Relaxed crystal structures

VNiPt2 (P4/mmm), relaxed in r2SCAN:
{"group": "P4/mmm", "cell": {"a": 3.842, "c": 3.692}, "sites": [["V", "1a", 0, 0, 0], ["Ni", "1c", 0.5, 0.5, 0], ["Pt", "2e", 0, 0.5, 0.5]]}

TaNiPt2 (Pmmn), relaxed in r2SCAN:
{"group": "Pmmn", "origin": 2, "cell": {"a": 4.441, "b": 5.431, "c": 4.802}, "sites": [["Ta", "2a", 0.25, 0.25, 0.1534], ["Ni", "2b", 0.25, 0.75, 0.1662], ["Pt", "4e", 0.25, 0.001, 0.6747]]}

TiNiPt2 (P4/mmm), relaxed in r2SCAN:
{"group": "P4/mmm", "cell": {"a": 3.864, "c": 3.726}, "sites": [["Ti", "1a", 0, 0, 0], ["Ni", "1c", 0.5, 0.5, 0], ["Pt", "2e", 0, 0.5, 0.5]]}

ScTiNi2Pt4 (I4/mmm), relaxed in r2SCAN:
{"group": "I4/mmm", "cell": {"a": 5.502, "c": 7.549}, "sites": [["Sc", "2a", 0, 0, 0], ["Ti", "2b", 0, 0, 0.5], ["Ni", "4c", 0, 0.5, 0], ["Pt", "8f", 0.25, 0.25, 0.25]]}

Ti3CoNi2Pt6 (P4/mmm), relaxed in r2SCAN:
{"group": "P4/mmm", "cell": {"a": 3.856, "c": 11.246}, "sites": [["Ti", "1a", 0, 0, 0], ["Ti", "2g", 0, 0, 0.3338], ["Co", "1c", 0.5, 0.5, 0], ["Ni", "2h", 0.5, 0.5, 0.3343], ["Pt", "4i", 0, 0.5, 0.1673], ["Pt", "2e", 0, 0.5, 0.5]]}

Ti3Ni2Pt6Cu (P4/mmm), relaxed in r2SCAN:
{"group": "P4/mmm", "cell": {"a": 3.898, "c": 11.086}, "sites": [["Ti", "1a", 0, 0, 0], ["Ti", "2g", 0, 0, 0.3345], ["Cu", "1c", 0.5, 0.5, 0], ["Ni", "2h", 0.5, 0.5, 0.3328], ["Pt", "4i", 0, 0.5, 0.1669], ["Pt", "2e", 0, 0.5, 0.5]]}

ScTi3Ni3Pt9 (P4/mmm), relaxed in r2SCAN:
{"group": "P4/mmm", "cell": {"a": 3.89, "c": 15.2}, "sites": [["Sc", "1a", 0, 0, 0], ["Pt", "1c", 0.5, 0.5, 0], ["Pt", "4i", 0, 0.5, 0.1377], ["Ti", "2g", 0, 0, 0.2543], ["Ni", "2h", 0.5, 0.5, 0.2574], ["Pt", "4i", 0, 0.5, 0.3788], ["Ti", "1b", 0, 0, 0.5], ["Ni", "1d", 0.5, 0.5, 0.5]]}

ScTi3Ni3Pt9 (C2/m), relaxed in r2SCAN:
{"group": "C2/m", "cell": {"a": 9.416, "b": 5.496, "c": 8.926, "beta": 89.26}, "sites": [["Sc", "2a", 0, 0, 0], ["Pt", "2b", 0, 0.5, 0], ["Pt", "4e", 0.25, 0.25, 0], ["Ti", "2c", 0, 0, 0.5], ["Ni", "2d", 0, 0.5, 0.5], ["Pt", "4f", 0.25, 0.25, 0.5], ["Ti", "4i", 0.3303, 0, 0.251], ["Ni", "4i", 0.8239, 0, 0.2553], ["Pt", "8j", 0.5779, 0.2443, 0.2588]]}
